Relaxed point defects in Ac5Cs5Ta6Nb4O35 (P4)

Each is one defect in a periodic cell, named by the atoms that it adds and removes. Nearby atoms may have rearranged, and its site needn't be the most stable one. Unless it was free, the lattice is the bulk crystal's, which may come from another functional.

O in place of one Cs atom (Ac10Cs9Nb8O71Ta12, charge -2, atomic moments summing to 0.8 μB), loosely relaxed in r2SCAN:
110
Lattice="-8.7653 -8.7653 0 8.7653 -8.7653 0 0 -8.7653 11.4848" pbc="T T T"
Ac 0.891 -14.877 0.017
Ac 4.376 -13.158 0.031
Ac -0.821 -11.432 0.03
Ac 2.622 -9.669 0.023
O 0.086 -8.786 0.005
Ac -2.627 -7.878 0.012
Ac 0.932 -6.157 0.002
O 1.755 -16.712 1.843
O 3.53 -11.343 1.826
O 4.413 -8.748 1.843
O 0.027 -4.398 1.822
O -0.871 -15.807 1.935
O -3.483 -14.893 1.871
O 2.586 -14.079 1.891
O 0.019 -13.21 1.868
O -2.613 -12.273 1.927
O -7.896 -10.538 1.881
O 0.944 -10.49 1.93
O -1.722 -9.646 1.883
O 7.032 -9.647 1.911
O -4.359 -8.779 1.872
O -0.845 -7.035 1.852
O 6.168 -12.278 2.001
O -5.251 -11.39 1.982
O 1.77 -7.87 1.972
O -3.49 -6.162 2.028
O 2.657 -5.256 1.954
Ta 0.004 -17.549 2.321
Ta 0.035 -8.791 2.344
Nb 3.489 -15.788 2.366
Nb -1.706 -14.019 2.385
Nb -7.005 -12.28 2.369
Nb -3.482 -10.514 2.374
Nb 5.261 -10.525 2.374
Nb 3.547 -7.015 2.37
Nb -1.719 -5.287 2.366
Nb 1.799 -12.284 2.566
O 0.035 -17.559 4.105
O 3.41 -15.945 4.134
O 2.925 -12.526 4.082
O 0.789 -12.098 4.131
O 5.282 -10.365 4.141
O -0.039 -8.741 4.124
O -1.532 -5.324 4.135
O -1.782 -14.037 4.163
O -7.064 -12.293 4.153
O -3.489 -10.484 4.157
O 3.606 -7.015 4.154
Cs -1.084 -20.302 5.8
Cs 2.5 -18.437 5.824
Cs -2.506 -16.624 5.807
Cs 1.123 -14.695 5.791
Cs -4.379 -13.166 5.845
Cs 2.741 -9.953 5.812
Cs -2.774 -7.641 5.767
Cs 0.946 -6.27 5.807
Cs -1.052 -11.2 6.045
O 1.799 -21.063 7.381
O -3.386 -19.143 7.388
O -0.04 -17.546 7.398
O 3.502 -15.931 7.376
O -5.26 -15.81 7.384
O 7.129 -14.089 7.368
O -1.686 -14.043 7.385
O 1.569 -12.217 7.396
O -3.65 -10.489 7.392
O 0.091 -8.739 7.398
Ta 7.031 -14.038 9.149
Ta 1.767 -21.053 9.172
Ta -3.475 -19.287 9.162
Ta 5.248 -19.281 9.177
Ta 0.008 -17.542 9.184
Ta -5.239 -15.794 9.172
Ta 3.513 -15.794 9.153
Ta -1.736 -14.03 9.172
Ta 1.758 -12.274 9.165
Ta 0.024 -8.765 9.184
O 3.514 -11.379 9.44
O -2.602 -21.044 9.506
O 0.889 -19.298 9.538
O 1.757 -16.665 9.543
O -3.487 -14.914 9.503
O 5.277 -14.924 9.523
O 2.634 -14.035 9.463
O -2.613 -12.272 9.485
O -1.746 -9.643 9.472
O 0.019 -21.923 9.552
O 3.515 -20.178 9.61
O -4.358 -17.535 9.592
O 4.389 -17.538 9.637
O -6.982 -16.676 9.618
O -0.861 -15.785 9.606
O 7.916 -15.785 9.571
O -6.12 -14.041 9.56
O 0.009 -13.162 9.647
O 0.872 -10.526 9.62
O -1.733 -18.408 9.652
O -1.743 -22.792 11.435
O 5.362 -19.33 11.443
O 3.463 -15.721 11.446
O 1.883 -12.285 11.443
Ac -4.355 -21.915 11.477
O 1.738 -21.047 11.462
O -3.552 -19.355 11.453
Ac -6.1 -18.443 11.482
O 8.709 -17.544 11.472
Ac 6.16 -16.65 11.481
O -5.18 -15.746 11.468
O -1.853 -14.017 11.472
Ac -0.901 -11.398 11.484

O in place of one Ac atom (Ac9Cs10Nb8O71Ta12, charge -1), loosely relaxed in r2SCAN:
110
Lattice="-8.7653 -8.7653 0 8.7653 -8.7653 0 0 -8.7653 11.4848" pbc="T T T"
Ac -0.929 -11.286 0.003
O 3.452 -11.391 1.635
O -3.467 -14.84 1.654
O -2.64 -12.313 1.777
O 0.931 -10.518 1.776
O 1.775 -16.759 1.939
O 6.086 -12.327 1.861
O -7.927 -10.522 1.929
O -1.705 -9.663 1.889
O 4.418 -8.738 1.875
O 2.618 -5.238 1.903
O -0.017 -4.397 1.85
O -0.992 -15.816 2.044
O 2.735 -13.949 2.046
O -5.279 -11.381 1.967
O -4.348 -8.776 1.953
O 1.788 -7.878 2.008
O -0.835 -7.043 1.971
O -3.484 -6.201 1.981
O 7.018 -9.704 2.054
Ta -0.012 -17.493 2.343
Nb -3.5 -10.525 2.338
Nb 5.231 -10.55 2.285
Ta 0.053 -8.785 2.326
Nb 3.576 -6.959 2.297
Nb 3.432 -15.781 2.353
Nb -1.72 -14.025 2.445
Nb 1.758 -12.282 2.437
Nb -7.054 -12.245 2.365
Nb -1.769 -5.297 2.365
O -0.068 -12.987 2.475
O 0.048 -17.509 4.132
O 3.448 -15.818 4.143
O -3.425 -10.588 4.125
O 5.078 -10.609 4.068
O 0.045 -8.873 4.111
O 3.68 -6.913 4.083
O -2.033 -14.1 4.193
O -7.087 -12.3 4.153
O 1.988 -12.06 4.184
O -1.713 -5.231 4.151
Cs 2.657 -18.396 5.703
Cs 0.9 -6.202 5.712
Cs -0.855 -20.184 5.814
Cs -2.626 -16.711 5.821
Cs 4.368 -13.157 5.751
Cs -0.864 -11.398 5.798
Cs -2.628 -7.947 5.808
Cs 0.901 -14.962 5.913
Cs -4.383 -13.168 5.884
Cs 2.659 -9.639 5.898
O 1.971 -20.828 7.307
O 6.748 -14.1 7.295
O -1.703 -14.001 7.346
O 1.682 -12.298 7.347
O 0.046 -8.747 7.35
O -3.41 -19.362 7.375
O 0.038 -17.655 7.37
O -5.318 -15.823 7.352
O 3.671 -15.692 7.409
O -3.672 -10.594 7.424
O -0.048 -21.795 8.964
Ta 7.056 -14.021 9.043
Ta 1.751 -21.064 9.054
Ta -5.32 -15.78 9.147
Ta -1.766 -14.058 9.137
Ta 1.719 -12.252 9.139
Ta -0.006 -8.725 9.142
Ta -3.501 -19.294 9.164
Ta 5.234 -19.312 9.211
Ta 0.051 -17.555 9.156
Ta 3.574 -15.73 9.199
O 1.799 -16.654 9.44
O 7.768 -15.812 9.414
O -3.483 -14.967 9.449
O -6.03 -13.956 9.402
O -1.75 -9.711 9.406
O -4.352 -17.548 9.481
O -6.983 -16.75 9.527
O -0.837 -15.805 9.475
O 2.621 -14.009 9.537
O 3.497 -11.396 9.476
O 0.852 -10.528 9.529
O -1.714 -18.44 9.576
O 4.42 -17.505 9.571
O -0.014 -13.162 9.592
O -2.682 -12.326 9.576
O -2.624 -21.084 9.67
O 0.929 -19.311 9.687
O 3.451 -20.162 9.805
O 5.303 -14.84 9.785
O -1.003 -22.63 11.438
O 1.188 -21.536 11.439
O -3.563 -19.262 11.442
O 5.415 -19.175 11.446
O -5.084 -15.803 11.433
O 3.365 -15.795 11.442
O -1.811 -14.142 11.434
O 1.793 -12.233 11.439
O 0.471 -22.851 11.454
Ac -6.201 -18.297 11.477
Ac 2.675 -18.282 11.479
O 0.07 -17.443 11.464
Ac -2.661 -16.651 11.476
Ac 6.269 -16.691 11.476
Ac 0.858 -14.892 11.48
Ac -4.413 -13.288 11.477
Ac 4.261 -13.058 11.482
Ac -0.885 -11.39 11.476
O -0.151 -8.919 11.469

O in place of one Ac atom (Ac9Cs10Nb8O71Ta12, charge -3), loosely relaxed in r2SCAN:
110
Lattice="-8.7653 -8.7653 0 8.7653 -8.7653 0 0 -8.7653 11.4848" pbc="T T T"
Ac -4.37 -13.148 0.01
Ac -0.917 -11.354 0.015
Ac 2.729 -9.649 0.017
Ac 6.145 -7.892 0.003
O 1.667 -11.979 0.219
O -0.841 -15.771 1.929
O -3.494 -14.888 1.924
O -0.028 -13.099 1.949
O -2.651 -12.27 1.949
O 6.252 -12.217 1.949
O -5.272 -11.396 1.892
O -7.931 -10.542 1.927
O -1.763 -9.609 1.931
O 7.024 -9.593 1.867
O -4.41 -8.78 1.869
O 1.768 -7.903 1.921
O -0.849 -7.024 1.897
O -3.479 -6.224 1.915
O 2.657 -5.261 1.873
O 0.03 -4.434 1.928
O 1.752 -16.71 1.956
O 0.825 -10.52 2.001
O 4.417 -8.732 1.978
O 2.477 -14.052 2.076
O 3.456 -11.288 2.175
Ta 0 -17.541 2.332
Nb 3.494 -15.721 2.314
Nb -7.027 -12.286 2.341
Nb 5.273 -10.555 2.347
Nb -3.524 -10.492 2.348
Ta 0 -8.753 2.335
Nb -1.8 -5.266 2.299
Nb -1.725 -14.011 2.372
Nb 3.524 -7.009 2.372
Nb 1.77 -12.256 2.489
O -0.014 -17.559 4.126
O 3.556 -15.806 4.108
O -6.982 -12.296 4.134
O -3.544 -10.495 4.145
O 5.394 -10.491 4.139
O -0.008 -8.713 4.129
O -1.783 -5.283 4.098
O -1.749 -14.026 4.166
O 3.495 -6.951 4.164
O 1.671 -12.275 4.282
Cs -0.847 -20.162 5.749
Cs 2.657 -18.39 5.823
Cs -2.572 -16.69 5.813
Cs 0.864 -14.925 5.837
Cs 2.633 -9.68 5.759
Cs -2.598 -7.897 5.781
Cs -4.376 -13.179 5.875
Cs 4.423 -13.161 5.877
Cs -0.883 -11.401 5.876
Cs 0.931 -6.161 5.901
O 1.712 -20.956 7.243
O -5.098 -16.117 7.309
O 3.499 -15.743 7.349
O -3.513 -19.3 7.364
O 0.024 -17.54 7.371
O -1.754 -14.032 7.397
O 7.095 -13.996 7.383
O 1.795 -12.298 7.372
O -3.416 -10.515 7.383
O -0.056 -8.794 7.353
O -6.196 -14.135 8.884
Ta 1.802 -21.043 9.043
Ta -5.257 -15.783 9.072
Ta 3.54 -15.784 9.149
Ta -0.005 -8.785 9.149
Ta -1.704 -22.767 9.183
Ta -3.511 -19.277 9.163
Ta 0.018 -17.554 9.168
Ta -1.805 -14.035 9.201
Ta 1.746 -12.298 9.171
Ta -3.518 -10.557 9.183
O 3.397 -19.919 9.342
O -2.576 -21.014 9.54
O 0.791 -19.341 9.518
O -1.779 -18.358 9.549
O 4.498 -17.457 9.483
O -7.02 -16.695 9.466
O 1.808 -16.718 9.545
O -0.815 -15.782 9.545
O -3.465 -15.043 9.473
O 5.269 -14.83 9.509
O 0.01 -13.164 9.507
O -2.581 -12.25 9.515
O 0.881 -10.536 9.525
O 0.052 -21.901 9.616
O -4.421 -17.604 9.605
O 7.899 -15.779 9.553
O 2.624 -14.052 9.572
O 3.531 -11.455 9.561
O -1.731 -9.651 9.597
O 2.439 -21.764 10.943
O 5.225 -19.118 11.45
O -5.395 -15.9 11.406
O 3.569 -15.809 11.438
O -1.592 -14.078 11.432
O 1.721 -12.284 11.44
Ac 0.957 -23.704 11.476
O -1.766 -22.771 11.452
O -3.469 -19.336 11.463
Ac -6.148 -18.403 11.47
O 0.032 -17.568 11.477
O -8.705 -17.52 11.464
Ac -2.71 -16.567 11.459
Ac 0.867 -14.91 11.475
Ac -0.961 -11.459 11.471

O in place of one Ac atom (Ac9Cs10Nb8O71Ta12, charge -5), loosely relaxed in r2SCAN:
110
Lattice="-8.7653 -8.7653 0 8.7653 -8.7653 0 0 -8.7653 11.4848" pbc="T T T"
Ac -4.348 -13.123 0.019
O -3.426 -10.543 0.003
Ac 0.871 -6.1 0.009
O 1.67 -3.424 0.018
Ac -0.881 -2.586 0.018
Ac 6.259 -7.814 0.055
O -1.995 -13.866 0.163
O -0.002 -0.306 0.249
O 6.099 -12.295 1.899
O -5.283 -11.373 1.911
O 3.515 -11.366 1.86
O 0.92 -10.479 1.907
O -4.372 -8.752 1.886
O 1.747 -7.871 1.857
O -0.846 -7.013 1.923
O -3.474 -6.187 1.922
O 2.6 -5.275 1.865
O -0.005 -4.396 1.941
O 1.782 -16.746 2.02
O 2.746 -13.968 1.966
O -0.038 -13.04 2.003
O -1.74 -9.626 1.967
O 4.352 -8.772 2.006
O -0.973 -15.829 2.051
O -3.547 -14.876 2.059
O -2.672 -12.239 2.093
O 6.997 -9.667 2.101
O -7.93 -10.564 2.219
Nb 3.456 -15.776 2.322
Nb 1.755 -12.294 2.303
Ta 0.015 -8.778 2.295
Nb -1.769 -5.275 2.346
Ta 0.003 -17.499 2.382
Nb -1.711 -14.032 2.369
Nb -7.01 -12.265 2.399
Nb -3.517 -10.502 2.376
Nb 5.253 -10.527 2.393
Nb 3.502 -6.997 2.382
O 3.513 -15.769 4.122
O 1.789 -12.241 4.104
O 0.045 -8.747 4.091
O -1.769 -5.261 4.143
O 0.022 -17.451 4.2
O -1.739 -14.007 4.182
O -6.903 -12.413 4.191
O 5.202 -10.608 4.188
O -3.589 -10.431 4.175
O 3.42 -6.991 4.177
Cs -2.654 -7.889 5.714
Cs -0.817 -20.107 5.818
Cs 2.605 -18.392 5.841
Cs -2.6 -16.659 5.843
Cs 0.889 -14.869 5.843
Cs -0.861 -11.379 5.776
Cs 2.668 -9.648 5.829
Cs 0.832 -6.18 5.785
Cs -4.388 -13.165 5.914
Cs 4.392 -13.133 5.895
O 6.925 -13.581 7.321
O 0.242 -9.109 7.282
O 1.8 -20.98 7.418
O -3.502 -19.299 7.396
O 0.043 -17.494 7.404
O -5.202 -15.808 7.401
O 3.443 -15.728 7.397
O -1.736 -14.022 7.388
O 1.744 -12.253 7.405
O -3.491 -10.529 7.381
O -0.989 -7.055 7.905
Ta 7.161 -14.235 9.006
Ta -0.106 -8.52 8.969
Ta 1.745 -21.095 9.224
Ta -3.474 -19.354 9.2
Ta 5.276 -19.248 9.182
Ta 0.026 -17.539 9.207
Ta -5.31 -15.815 9.206
Ta 3.536 -15.721 9.2
Ta -1.763 -14.03 9.192
Ta 1.703 -12.17 9.208
O -0.035 -21.851 9.472
O -1.724 -18.42 9.537
O 4.346 -17.525 9.506
O -7.011 -16.732 9.452
O -3.48 -14.913 9.535
O 5.335 -14.928 9.472
O -6.016 -13.986 9.476
O -1.741 -9.546 9.503
O -2.659 -21.063 9.587
O 3.551 -20.147 9.582
O 0.932 -19.249 9.556
O -4.349 -17.542 9.589
O 1.762 -16.605 9.612
O -0.865 -15.778 9.553
O 2.659 -13.981 9.622
O 0.017 -13.183 9.574
O -2.595 -12.247 9.569
O 3.482 -11.354 9.604
O 0.812 -10.507 9.576
O -0.78 -24.503 10.166
O 1.801 -20.908 11.434
O -5.13 -15.797 11.438
O 3.614 -15.764 11.448
Ac 4.3 -21.979 11.474
Ac -0.875 -20.345 11.454
O 5.329 -19.192 11.455
Ac 2.669 -18.416 11.482
Ac -6.283 -18.299 11.461
O -0.012 -17.508 11.474
Ac -2.654 -16.7 11.482
O -1.749 -14.059 11.455

O in place of one Ac atom (Ac9Cs10Nb8O71Ta12, charge -2, atomic moments summing to 0.9 μB), loosely relaxed in r2SCAN:
110
Lattice="-8.7653 -8.7653 0 8.7653 -8.7653 0 0 -8.7653 11.4848" pbc="T T T"
Ac 0.931 -14.995 0.025
Ac -4.369 -13.156 0.001
Ac -0.952 -11.351 0.012
O 1.846 -12.109 0.184
O -0.833 -15.769 1.913
O -3.488 -14.895 1.934
O -0.016 -13.092 1.899
O 6.24 -12.226 1.934
O -5.27 -11.398 1.878
O -7.93 -10.545 1.948
O 0.846 -10.543 1.9
O -1.756 -9.628 1.938
O 7.015 -9.604 1.87
O -4.405 -8.773 1.852
O 1.773 -7.91 1.898
O -0.853 -7.033 1.934
O -3.49 -6.212 1.905
O 2.658 -5.269 1.858
O 0.023 -4.435 1.943
O 1.754 -16.716 1.973
O -2.649 -12.269 1.958
O 4.408 -8.74 1.968
O 2.47 -14.057 2.116
O 3.428 -11.313 2.149
Ta -0.009 -17.553 2.341
Nb 3.498 -15.729 2.342
Nb -7.025 -12.293 2.345
Nb 5.25 -10.569 2.336
Ta 0.008 -8.77 2.315
Nb -1.802 -5.271 2.319
Nb -1.728 -14.011 2.365
Nb -3.526 -10.492 2.354
Nb 3.522 -7.014 2.377
Nb 1.746 -12.266 2.536
O -0.037 -17.544 4.133
O 3.575 -15.812 4.129
O -6.958 -12.318 4.135
O -3.557 -10.487 4.146
O 5.342 -10.512 4.126
O 0.039 -8.778 4.107
O -1.806 -5.278 4.114
O -1.718 -14.023 4.155
O 3.487 -6.965 4.166
O 1.643 -12.262 4.317
Cs -0.905 -20.145 5.704
Cs 2.651 -18.367 5.783
Cs -2.587 -16.675 5.813
Cs 2.633 -9.657 5.797
Cs -2.602 -7.879 5.818
Cs 0.9 -6.173 5.842
Cs 0.858 -14.928 5.869
Cs -4.373 -13.166 5.892
Cs 4.413 -13.15 5.862
Cs -0.899 -11.395 5.876
O 1.594 -20.873 7.198
O -5.13 -16.01 7.337
O 3.491 -15.734 7.341
O -0.068 -8.779 7.349
O -3.527 -19.283 7.361
O 0.05 -17.597 7.383
O -1.789 -14.03 7.39
O 7.151 -13.989 7.4
O 1.806 -12.296 7.375
O -3.408 -10.517 7.376
Ta 1.786 -21.018 8.959
O -6.224 -14.073 8.959
Ta -5.258 -15.771 9.118
Ta 3.545 -15.775 9.138
Ta -0.006 -8.785 9.141
Ta -1.684 -22.764 9.197
Ta -3.511 -19.275 9.157
Ta 0.017 -17.554 9.178
Ta -1.805 -14.031 9.192
Ta 1.744 -12.294 9.169
Ta -3.512 -10.559 9.172
O 3.402 -19.979 9.299
O -2.566 -21.013 9.519
O -1.767 -18.378 9.537
O 4.469 -17.474 9.468
O -7.027 -16.683 9.455
O 1.804 -16.704 9.547
O -0.825 -15.789 9.501
O -3.482 -15.009 9.505
O 5.287 -14.843 9.484
O 0.009 -13.166 9.491
O -2.577 -12.246 9.525
O 0.881 -10.529 9.512
O 0.832 -19.345 9.616
O -4.41 -17.582 9.595
O 7.91 -15.778 9.578
O 2.635 -14.046 9.582
O 3.531 -11.442 9.573
O -1.738 -9.644 9.6
O 0.095 -21.899 9.668
O 2.642 -21.791 11.052
O 5.198 -19.121 11.44
O -5.426 -15.882 11.389
O 3.589 -15.82 11.429
O -1.576 -14.1 11.43
O 1.704 -12.273 11.439
O -1.785 -22.762 11.451
O -3.444 -19.345 11.455
Ac -6.15 -18.415 11.471
Ac 2.737 -18.367 11.473
O -8.69 -17.513 11.473
O -0.01 -17.527 11.472
Ac 6.143 -16.661 11.481
Ac -2.697 -16.557 11.464
Ac 0.864 -14.905 11.47
Ac -0.961 -11.467 11.474

O in place of one Ac atom (Ac9Cs10Nb8O71Ta12, charge -4, atomic moments summing to 0.9 μB), loosely relaxed in r2SCAN:
110
Lattice="-8.7653 -8.7653 0 8.7653 -8.7653 0 0 -8.7653 11.4848" pbc="T T T"
O -1.965 -13.867 0.048
Ac 4.307 -13.209 0.005
Ac -4.353 -13.12 0.019
Ac 2.647 -9.647 0.006
Ac -2.644 -7.916 0.004
Ac 0.872 -6.11 0.013
O 1.697 -3.458 0.003
Ac -0.871 -2.606 0.017
Ac 6.158 -7.853 0.053
O 0.007 -0.262 0.105
O 6.114 -12.291 1.916
O -5.283 -11.363 1.923
O 3.518 -11.364 1.899
O 0.924 -10.47 1.942
O -4.352 -8.754 1.905
O 1.745 -7.863 1.893
O -0.855 -7.021 1.918
O -3.475 -6.17 1.93
O 2.608 -5.26 1.883
O -0.002 -4.402 1.938
O 1.79 -16.752 1.986
O -0.976 -15.827 1.952
O -3.543 -14.875 1.993
O 2.739 -13.971 1.966
O -0.045 -13.03 1.978
O -2.68 -12.259 2.04
O 7.004 -9.662 1.999
O -1.725 -9.646 1.962
O 4.368 -8.759 1.998
O -7.942 -10.552 2.099
Ta 0.001 -17.486 2.317
Nb 3.461 -15.775 2.321
Nb -1.708 -14.036 2.33
Nb 1.752 -12.298 2.314
Ta 0.016 -8.771 2.328
Nb -7.018 -12.255 2.387
Nb -3.507 -10.504 2.38
Nb 5.26 -10.524 2.388
Nb 3.501 -6.988 2.385
Nb -1.763 -5.277 2.363
O -0.007 -17.443 4.124
O 3.516 -15.782 4.121
O -1.715 -14.052 4.136
O 1.77 -12.261 4.113
O 0.025 -8.727 4.125
O -6.95 -12.356 4.182
O 5.25 -10.565 4.183
O -3.554 -10.448 4.178
O 3.445 -6.968 4.18
O -1.75 -5.275 4.16
Cs -0.84 -20.106 5.832
Cs 2.603 -18.399 5.823
Cs -2.615 -16.65 5.828
Cs 0.884 -14.893 5.831
Cs 4.375 -13.135 5.85
Cs -0.857 -11.4 5.775
Cs 2.659 -9.646 5.835
Cs -2.628 -7.886 5.822
Cs -4.381 -13.154 5.906
Cs 0.845 -6.161 5.869
O 1.789 -21.023 7.418
O -3.503 -19.29 7.385
O 0.027 -17.499 7.387
O -5.23 -15.786 7.409
O 3.467 -15.745 7.385
O -1.736 -14.022 7.382
O 6.879 -13.603 7.378
O 1.756 -12.268 7.394
O -3.489 -10.521 7.376
O 0.211 -9.119 7.356
O 7.783 -15.822 8.164
Ta 7.095 -14.101 9.108
Ta -0.033 -8.648 9.086
Ta 1.751 -21.085 9.225
Ta -3.485 -19.32 9.185
Ta 5.269 -19.263 9.176
Ta 0.024 -17.538 9.188
Ta -5.297 -15.794 9.215
Ta 3.525 -15.739 9.187
Ta -1.758 -14.032 9.185
Ta 1.723 -12.21 9.193
O -0.045 -21.806 9.495
O 0.949 -19.237 9.538
O -1.715 -18.438 9.541
O 4.347 -17.531 9.516
O -6.971 -16.764 9.483
O -3.483 -14.9 9.534
O 5.313 -14.944 9.507
O -6.041 -13.992 9.511
O -1.762 -9.559 9.538
O -2.68 -21.054 9.585
O 3.546 -20.158 9.564
O -4.325 -17.529 9.57
O 1.75 -16.598 9.59
O -0.875 -15.786 9.558
O 2.666 -13.985 9.602
O 0.023 -13.191 9.564
O -2.592 -12.248 9.565
O 3.48 -11.344 9.585
O 0.812 -10.536 9.575
O -0.752 -24.482 10.148
O 1.808 -20.878 11.449
O -5.105 -15.81 11.447
Ac -0.865 -20.282 11.473
O -3.451 -19.295 11.482
O 5.286 -19.218 11.458
Ac -6.229 -18.319 11.475
O 0.005 -17.527 11.479
O 3.571 -15.778 11.453
O -1.744 -14.051 11.454

O in place of one Ta atom (Ac10Cs10Nb8O71Ta11, charge -1, atomic moments summing to 1.7 μB), loosely relaxed in r2SCAN:
110
Lattice="-8.7653 -8.7653 0 8.7653 -8.7653 0 0 -8.7653 11.4848" pbc="T T T"
Ac 0.938 -14.97 0.042
Ac -0.83 -11.367 0.004
O 5.478 -10.425 0.042
Ac -2.646 -7.869 -0.001
Ac 0.891 -6.123 -0.001
Ac -4.34 -4.43 0.01
Ac 4.316 -4.356 0.011
Ac -0.817 -2.553 0.046
Ac -6.235 -9.629 0.113
O -0.983 -15.515 1.535
O 1.857 -16.573 1.795
O 3.513 -11.366 1.823
O -7.836 -10.645 1.804
O 0.003 -4.439 1.843
O -3.549 -14.829 1.873
O 2.681 -13.967 1.91
O -2.612 -12.249 1.894
O 0.918 -10.478 1.906
O -1.717 -9.658 1.854
O -4.326 -8.742 1.93
O 4.394 -8.744 1.92
O -0.876 -7.035 1.912
O 2.609 -5.271 1.913
O -0.029 -13.064 2.046
O 6.167 -12.241 1.953
O -5.226 -11.427 1.996
O 7.039 -9.564 1.957
O 1.746 -7.887 1.976
O -3.493 -6.112 1.964
Ta 0 -8.762 2.34
Nb 3.453 -15.792 2.403
Nb -1.795 -13.989 2.41
Nb 1.74 -12.268 2.36
Nb -7.057 -12.237 2.405
Nb -3.504 -10.503 2.364
Nb 5.205 -10.525 2.372
Nb 3.495 -6.979 2.375
Nb -1.756 -5.271 2.378
O -0.625 -17.735 2.834
O -0.827 -17.831 4.071
O 1.826 -12.224 4.144
O -0.043 -8.793 4.125
O 3.396 -15.807 4.201
O -1.759 -14.209 4.188
O -7.127 -12.21 4.204
O -3.44 -10.505 4.151
O 5.218 -10.516 4.156
O 3.546 -6.979 4.161
O -1.7 -5.259 4.162
Cs 2.633 -18.422 5.769
Cs 0.867 -14.875 5.83
Cs 4.352 -13.172 5.8
Cs -4.404 -13.145 5.804
Cs -0.856 -11.364 5.841
Cs 2.614 -9.661 5.832
Cs -2.615 -7.912 5.806
Cs 0.892 -6.167 5.785
Cs -0.882 -20.27 5.959
Cs -2.763 -16.612 6.058
O -0.029 -17.562 7.336
O 6.922 -14.045 7.306
O 1.711 -12.334 7.337
O -3.652 -10.593 7.345
O 0.104 -8.716 7.311
O 1.883 -20.979 7.399
O -3.424 -19.335 7.402
O -5.352 -15.784 7.354
O 3.588 -15.8 7.357
O -1.669 -13.948 7.361
Ta 0.009 -17.531 9.135
Ta 3.529 -15.786 9.149
Ta 7.026 -14.042 9.09
Ta 1.764 -12.284 9.136
Ta -3.506 -10.527 9.124
Ta 0.022 -8.772 9.13
Ta 1.777 -21.037 9.19
Ta -3.503 -19.298 9.199
Ta -5.253 -15.782 9.151
Ta -1.734 -14.006 9.156
O -1.774 -9.63 9.311
O -0.009 -21.885 9.407
O -3.483 -14.897 9.401
O 0.907 -19.266 9.549
O -4.338 -17.526 9.488
O 1.762 -16.659 9.463
O -0.863 -15.781 9.514
O 7.917 -15.742 9.483
O 2.649 -14.047 9.483
O 3.526 -11.425 9.456
O 0.899 -10.536 9.473
O -2.603 -21.077 9.634
O -1.721 -18.427 9.597
O 4.377 -17.559 9.566
O -6.98 -16.658 9.602
O 5.289 -14.917 9.592
O -6.112 -14.016 9.554
O 0.016 -13.151 9.608
O -2.627 -12.26 9.551
O 3.533 -20.159 9.709
O -0.101 -8.837 11.228
O -3.576 -19.291 11.441
O 3.427 -15.801 11.433
O -5.116 -15.721 11.391
O -1.832 -14.077 11.424
O 1.867 -12.308 11.382
O -1.668 -22.747 11.45
O 1.635 -21.075 11.453
Ac 2.625 -18.351 11.481
O 0.077 -17.501 11.453
Ac 6.189 -16.696 11.47

O in place of one Ta atom (Ac10Cs10Nb8O71Ta11, charge -3, atomic moments summing to 1.7 μB), loosely relaxed in r2SCAN:
110
Lattice="-8.7653 -8.7653 0 8.7653 -8.7653 0 0 -8.7653 11.4848" pbc="T T T"
Ac 0.846 -14.96 0.082
Ac -6.235 -9.646 0.099
Ac 6.229 -7.937 0.097
Ac -0.854 -2.526 0.116
O 1.861 -16.592 1.744
O -0.948 -15.636 1.741
O -3.55 -14.852 1.824
O 3.487 -11.37 1.776
O -7.84 -10.626 1.847
O -1.738 -9.648 1.81
O -0.02 -4.426 1.839
O 2.671 -13.988 1.924
O -2.61 -12.253 1.884
O 6.077 -12.307 1.9
O 0.884 -10.487 1.863
O 6.897 -9.691 1.907
O -4.35 -8.777 1.888
O 4.322 -8.758 1.909
O -0.894 -7.036 1.904
O 2.594 -5.268 1.86
O 0 -13.087 1.99
O -5.231 -11.447 1.996
O 1.717 -7.869 1.98
O -3.5 -6.169 1.975
Nb 1.779 -12.248 2.336
Nb -3.497 -10.539 2.348
Ta -0.013 -8.769 2.305
Nb 3.489 -6.98 2.341
Nb 3.445 -15.82 2.385
Nb -1.733 -14.062 2.369
Nb -7.066 -12.227 2.405
Nb 5.289 -10.485 2.398
Nb -1.784 -5.271 2.356
O -0.11 -17.276 3.427
O 1.826 -12.202 4.129
O -3.434 -10.497 4.142
O -0.067 -8.818 4.095
O 3.54 -6.956 4.135
O 3.364 -15.87 4.189
O -1.76 -14.156 4.175
O -7.118 -12.247 4.209
O 5.253 -10.516 4.203
O -1.722 -5.247 4.15
O 0.157 -17.923 4.433
Cs -4.366 -13.177 5.821
Cs 4.354 -13.149 5.821
Cs -0.863 -11.385 5.825
Cs 2.619 -9.644 5.822
Cs -2.607 -7.909 5.828
Cs 0.87 -6.158 5.813
Cs -2.691 -16.647 5.888
Cs 0.896 -14.88 5.856
Cs -0.914 -20.314 6.032
Cs 2.739 -18.444 5.97
O -0.07 -17.568 7.34
O 1.697 -12.355 7.342
O -3.58 -10.636 7.349
O 0.086 -8.699 7.308
O 1.847 -20.998 7.357
O -3.476 -19.209 7.356
O -5.328 -15.825 7.35
O 3.578 -15.718 7.357
O 6.885 -14.111 7.355
O -1.669 -13.968 7.357
Ta -0.011 -17.528 9.144
Ta 1.736 -12.271 9.147
Ta -0.001 -8.758 9.127
Ta 1.753 -21.047 9.155
Ta -3.533 -19.272 9.156
Ta -5.273 -15.78 9.155
Ta 3.519 -15.773 9.156
Ta -1.75 -14.003 9.156
Ta 6.994 -14.035 9.16
Ta -3.504 -10.523 9.153
O -1.807 -9.563 9.33
O -0.054 -21.823 9.353
O 1.715 -16.6 9.415
O -3.526 -14.846 9.384
O 3.472 -11.352 9.417
O 0.825 -10.548 9.446
O -2.695 -21.042 9.46
O 0.913 -19.25 9.529
O 4.295 -17.569 9.469
O -4.34 -17.496 9.54
O -0.923 -15.796 9.509
O 7.944 -15.729 9.524
O -6.189 -14.045 9.506
O 2.665 -14.013 9.528
O 3.507 -20.201 9.615
O -1.74 -18.437 9.598
O -6.986 -16.689 9.606
O 5.267 -14.947 9.638
O 0.016 -13.192 9.607
O -2.594 -12.251 9.554
O -0.1 -8.851 11.234
O -1.694 -22.643 11.356
O 1.637 -21.107 11.41
O -3.59 -19.344 11.416
O 5.32 -19.218 11.363
O 0.077 -17.465 11.432
O 3.384 -15.844 11.418
O -5.123 -15.68 11.381
O -1.855 -14.105 11.423
O 1.842 -12.245 11.373
Ac -4.401 -21.881 11.479
Ac -0.871 -20.206 11.457
Ac 2.65 -18.381 11.461
Ac -2.672 -16.631 11.473
Ac 0.872 -14.887 11.475
Ac -4.373 -13.168 11.482
